Relaxed structures: Fm-3m TiC(100) on P21/m TaS3(10-1)

11 cells of TiC(100) on 2 of TaS3(10-1), with [013] along [010]; the film is strained by +1.0% and −3.7% in the plane and +0.9% along its normal. The learned potential PET-MAD placed the film on the substrate, for up to three pairs of terminations. DFT then relaxed up to 6 Å on each side of the interface, with the rest of the substrate held and the rest of the film rigid, and the same atoms of each slab alone.

The interface (66 C, 72 S, 24 Ta and 66 Ti atoms), relaxed in r2SCAN+rVV10:
228
Lattice="-6.6955 0 0 -3.3477 -14.9459 0 0 0 43.2" pbc="T T F"
S -5.859 -5.228 6.852
S -2.512 -5.228 6.852
S -7.536 -14.736 7.567
S -4.188 -14.736 7.567
S -7.53 -11.921 7.596
S -4.182 -11.921 7.596
S -4.186 -2.62 7.678
S -0.838 -2.62 7.678
S -7.536 -9.833 7.866
S -4.188 -9.833 7.866
S -5.86 -6.788 8.212
S -2.512 -6.788 8.212
Ta -7.534 -4.973 8.716
Ta -4.186 -4.973 8.716
Ta -5.86 -1.102 8.793
Ta -2.513 -1.102 8.793
Ta -5.859 -11.06 9.283
Ta -2.511 -11.06 9.283
S -9.205 -13.534 9.981
S -5.857 -13.534 9.981
S -5.859 -3.703 10.033
S -2.511 -3.703 10.033
S -5.859 -8.752 10.408
S -2.512 -8.752 10.408
S -4.186 -1.058 10.677
S -0.838 -1.058 10.677
S -7.533 -6.124 11.04
S -4.185 -6.124 11.04
S -7.533 -11.216 11.113
S -4.185 -11.216 11.113
Ta -7.532 -13.691 11.81
Ta -4.185 -13.691 11.81
Ta -7.532 -8.725 12.286
Ta -4.185 -8.725 12.286
Ta -5.859 -4.855 12.356
Ta -2.511 -4.855 12.356
S -4.185 -3.034 12.834
S -0.837 -3.034 12.834
S -9.206 -14.909 13.225
S -5.859 -14.909 13.225
S -5.859 -7.202 13.413
S -2.511 -7.202 13.413
S -9.206 -12.822 13.483
S -5.859 -12.822 13.483
S -5.859 -10.035 13.529
S -2.511 -10.035 13.529
S -7.532 -4.583 14.208
S -4.185 -4.583 14.208
S -5.859 -1.955 15.833
S -2.511 -1.955 15.833
S -7.532 -11.449 16.512
S -4.185 -11.449 16.512
S -7.532 -14.282 16.628
S -4.185 -14.282 16.628
S -7.532 -8.662 16.558
S -4.185 -8.662 16.558
S -7.532 -6.576 16.816
S -4.185 -6.576 16.816
S -5.859 -3.504 17.207
S -2.511 -3.504 17.207
Ta -4.185 -1.683 17.685
Ta -0.837 -1.683 17.685
Ta -9.206 -12.76 17.756
Ta -5.859 -12.76 17.756
Ta -5.859 -7.793 18.23
Ta -2.511 -7.793 18.23
S -5.87 -10.269 18.925
S -2.524 -10.271 18.925
S -5.858 -0.432 19.023
S -2.498 -0.409 18.974
S -5.869 -5.48 19.366
S -2.523 -5.466 19.358
S -7.537 -12.72 19.608
S -4.182 -12.74 19.636
S -4.239 -2.866 20.021
S -0.805 -2.851 20.012
S -7.531 -7.943 20.072
S -4.186 -7.946 20.07
Ta -7.548 -10.435 20.756
Ta -4.202 -10.441 20.759
Ta -7.554 -5.414 21.229
Ta -4.196 -5.436 21.237
Ta -2.565 -1.547 21.22
Ta -5.859 -1.569 21.442
S -7.457 -14.823 21.755
S -4.176 -14.67 21.813
S -5.881 -11.682 22.163
S -9.221 -11.64 22.24
S -2.581 -3.875 22.345
S -5.873 -9.588 22.44
S -2.541 -9.546 22.414
S -5.913 -3.933 22.431
S -5.828 -6.756 22.522
S -2.486 -6.712 22.496
S -1.057 -1.327 23.11
S -4.82 -1.436 23.855
C -5.554 -1.836 25.439
C -3.379 -13.993 25.523
C -7.334 -12.653 25.516
C -4.594 -11.294 25.523
C -8.553 -9.945 25.535
C -5.831 -8.594 25.54
C -3.101 -7.255 25.534
C -7.06 -5.89 25.525
C -4.303 -4.545 25.519
C -1.573 -3.181 25.535
Ti -8.08 -14.65 25.591
Ti -5.356 -13.329 25.644
Ti -9.321 -11.982 25.611
Ti -6.579 -10.623 25.623
Ti -3.844 -9.273 25.631
Ti -7.813 -7.922 25.637
Ti -5.081 -6.576 25.579
Ti -2.337 -5.216 25.59
Ti -6.298 -3.893 25.571
Ti -3.503 -2.517 25.612
Ti -0.849 -1.096 25.641
C -2.738 -0.39 25.599
C -8.105 -14.709 27.711
C -5.361 -13.335 27.726
C -9.319 -11.985 27.718
C -6.584 -10.63 27.721
C -3.847 -9.271 27.722
C -7.805 -7.911 27.721
C -5.068 -6.556 27.709
Ti -7.046 -5.88 27.744
C -2.329 -5.201 27.706
Ti -4.307 -4.527 27.735
C -6.281 -3.837 27.685
Ti -1.556 -3.164 27.744
C -3.545 -2.482 27.707
Ti -5.508 -1.793 27.726
C -0.79 -1.121 27.725
Ti -3.379 -14.019 27.755
Ti -7.342 -12.656 27.759
Ti -4.602 -11.304 27.757
Ti -8.562 -9.951 27.759
Ti -5.823 -8.589 27.756
Ti -3.092 -7.234 27.752
Ti -2.782 -0.434 27.751
Ti -8.106 -14.709 29.905
C -3.384 -14.025 29.891
Ti -5.367 -13.348 29.905
C -7.343 -12.667 29.893
Ti -9.323 -11.988 29.908
C -4.604 -11.306 29.896
Ti -6.583 -10.627 29.909
C -8.562 -9.947 29.894
Ti -3.846 -9.27 29.908
C -5.825 -8.589 29.894
Ti -7.804 -7.911 29.908
C -3.087 -7.23 29.892
Ti -5.065 -6.552 29.904
C -7.042 -5.87 29.889
Ti -2.325 -5.193 29.9
C -4.304 -4.513 29.886
Ti -6.279 -3.836 29.9
C -1.562 -3.157 29.887
Ti -3.545 -2.479 29.9
C -5.516 -1.8 29.883
Ti -0.8 -1.121 29.901
C -2.777 -0.439 29.895
C -8.106 -14.705 32.078
Ti -3.389 -14.024 32.068
C -5.367 -13.346 32.078
Ti -7.346 -12.666 32.068
C -9.323 -11.988 32.078
Ti -4.607 -11.307 32.068
C -6.584 -10.629 32.078
Ti -8.563 -9.948 32.068
C -3.845 -9.27 32.078
Ti -5.824 -8.59 32.068
C -7.801 -7.912 32.078
Ti -3.085 -7.231 32.068
C -5.063 -6.553 32.078
Ti -7.041 -5.872 32.068
C -2.323 -5.194 32.078
Ti -4.302 -4.513 32.068
C -6.28 -3.835 32.078
Ti -1.563 -3.155 32.068
C -3.541 -2.477 32.078
Ti -5.52 -1.796 32.068
C -0.802 -1.118 32.078
Ti -2.781 -0.437 32.068
Ti -8.107 -14.703 34.225
C -3.39 -14.026 34.245
Ti -5.368 -13.345 34.225
C -7.346 -12.668 34.245
Ti -9.325 -11.986 34.225
C -4.607 -11.309 34.245
Ti -6.586 -10.627 34.225
C -8.564 -9.95 34.245
Ti -3.847 -9.268 34.225
C -5.825 -8.591 34.245
Ti -7.803 -7.91 34.225
C -3.086 -7.233 34.245
Ti -5.064 -6.551 34.225
C -7.042 -5.874 34.245
Ti -2.325 -5.192 34.225
C -4.303 -4.515 34.245
Ti -6.281 -3.833 34.225
C -1.564 -3.157 34.245
Ti -3.542 -2.475 34.225
C -5.52 -1.798 34.245
Ti -0.803 -1.116 34.225
C -2.781 -0.439 34.245
Ti -3.39 -14.026 36.331
Ti -7.346 -12.667 36.331
Ti -4.607 -11.308 36.331
Ti -8.563 -9.949 36.331
Ti -5.825 -8.591 36.331
Ti -3.085 -7.232 36.331
Ti -7.042 -5.873 36.331
Ti -4.303 -4.515 36.331
Ti -1.564 -3.156 36.331
Ti -5.52 -1.797 36.331
Ti -2.781 -0.438 36.331
C -8.107 -14.705 36.438
C -5.368 -13.346 36.438
C -9.324 -11.987 36.438
C -6.585 -10.629 36.438
C -3.846 -9.27 36.438
C -7.803 -7.911 36.438
C -5.064 -6.552 36.438
C -2.325 -5.194 36.438
C -6.281 -3.835 36.438
C -3.542 -2.476 36.438
C -0.803 -1.117 36.438

The strained slab of Fm-3m TiC(100) alone (66 C and 66 Ti atoms), relaxed in r2SCAN+rVV10:
132
Lattice="-6.6955 0 0 -3.3477 -14.9459 0 0 0 24" pbc="T T F"
C -3.405 -14.009 6.533
C -7.361 -12.65 6.533
C -4.622 -11.292 6.533
C -8.579 -9.933 6.533
C -5.84 -8.574 6.533
C -3.101 -7.216 6.533
C -7.057 -5.857 6.533
C -4.318 -4.498 6.533
C -1.579 -3.139 6.533
C -5.535 -1.78 6.533
C -2.796 -0.422 6.533
Ti -8.122 -14.688 6.643
Ti -5.383 -13.33 6.643
Ti -9.339 -11.971 6.643
Ti -6.6 -10.613 6.643
Ti -3.861 -9.254 6.643
Ti -7.818 -7.895 6.643
Ti -5.079 -6.536 6.643
Ti -2.34 -5.178 6.643
Ti -6.296 -3.819 6.643
Ti -3.557 -2.46 6.643
Ti -0.818 -1.101 6.643
C -8.122 -14.688 8.732
C -5.383 -13.33 8.732
C -9.339 -11.971 8.732
C -6.6 -10.612 8.732
C -3.861 -9.254 8.732
C -7.818 -7.895 8.732
C -5.079 -6.536 8.732
C -2.34 -5.178 8.732
C -6.296 -3.819 8.732
C -3.557 -2.46 8.732
C -0.818 -1.101 8.732
Ti -3.405 -14.009 8.767
Ti -7.361 -12.65 8.767
Ti -4.622 -11.292 8.767
Ti -8.579 -9.933 8.767
Ti -5.84 -8.574 8.767
Ti -3.1 -7.215 8.767
Ti -7.057 -5.857 8.767
Ti -4.318 -4.498 8.767
Ti -1.579 -3.139 8.767
Ti -5.535 -1.78 8.767
Ti -2.796 -0.422 8.767
Ti -8.122 -14.688 10.923
C -3.405 -14.009 10.905
Ti -5.383 -13.33 10.923
C -7.361 -12.65 10.905
Ti -9.339 -11.971 10.923
C -4.622 -11.292 10.905
Ti -6.6 -10.613 10.923
C -8.578 -9.933 10.905
Ti -3.861 -9.254 10.923
C -5.839 -8.574 10.905
Ti -7.817 -7.895 10.923
C -3.1 -7.216 10.905
Ti -5.078 -6.536 10.923
C -7.057 -5.857 10.905
Ti -2.34 -5.177 10.923
C -4.318 -4.498 10.905
Ti -6.296 -3.819 10.923
C -1.579 -3.139 10.905
Ti -3.557 -2.46 10.923
C -5.535 -1.781 10.905
Ti -0.818 -1.101 10.923
C -2.796 -0.422 10.905
C -8.121 -14.689 13.094
Ti -3.405 -14.009 13.084
C -5.382 -13.331 13.094
Ti -7.361 -12.65 13.084
C -9.339 -11.972 13.094
Ti -4.622 -11.291 13.084
C -6.6 -10.613 13.094
Ti -8.579 -9.932 13.084
C -3.861 -9.254 13.094
Ti -5.84 -8.574 13.084
C -7.817 -7.896 13.094
Ti -3.1 -7.215 13.084
C -5.078 -6.537 13.094
Ti -7.057 -5.856 13.084
C -2.339 -5.178 13.094
Ti -4.318 -4.498 13.084
C -6.295 -3.82 13.094
Ti -1.579 -3.139 13.084
C -3.556 -2.461 13.094
Ti -5.535 -1.78 13.084
C -0.817 -1.102 13.094
Ti -2.796 -0.421 13.084
Ti -8.123 -14.687 15.241
Ti -5.384 -13.329 15.241
Ti -9.34 -11.97 15.241
Ti -6.601 -10.611 15.241
Ti -3.862 -9.252 15.241
Ti -7.819 -7.894 15.241
Ti -5.08 -6.535 15.241
Ti -2.34 -5.176 15.241
Ti -6.297 -3.818 15.241
Ti -3.558 -2.459 15.241
Ti -0.819 -1.1 15.241
C -3.405 -14.011 15.261
C -7.362 -12.652 15.261
C -4.623 -11.293 15.261
C -8.579 -9.934 15.261
C -5.84 -8.576 15.261
C -3.101 -7.217 15.261
C -7.057 -5.858 15.261
C -4.318 -4.499 15.261
C -1.579 -3.141 15.261
C -5.536 -1.782 15.261
C -2.797 -0.423 15.261
Ti -3.405 -14.01 17.347
Ti -7.362 -12.651 17.347
Ti -4.623 -11.292 17.347
Ti -8.579 -9.934 17.347
Ti -5.84 -8.575 17.347
Ti -3.101 -7.216 17.347
Ti -7.057 -5.857 17.347
Ti -4.318 -4.499 17.347
Ti -1.579 -3.14 17.347
Ti -5.536 -1.781 17.347
Ti -2.796 -0.422 17.347
C -8.122 -14.689 17.454
C -5.383 -13.33 17.454
C -9.34 -11.971 17.454
C -6.601 -10.613 17.454
C -3.862 -9.254 17.454
C -7.818 -7.895 17.454
C -5.079 -6.536 17.454
C -2.34 -5.178 17.454
C -6.296 -3.819 17.454
C -3.557 -2.46 17.454
C -0.818 -1.102 17.454
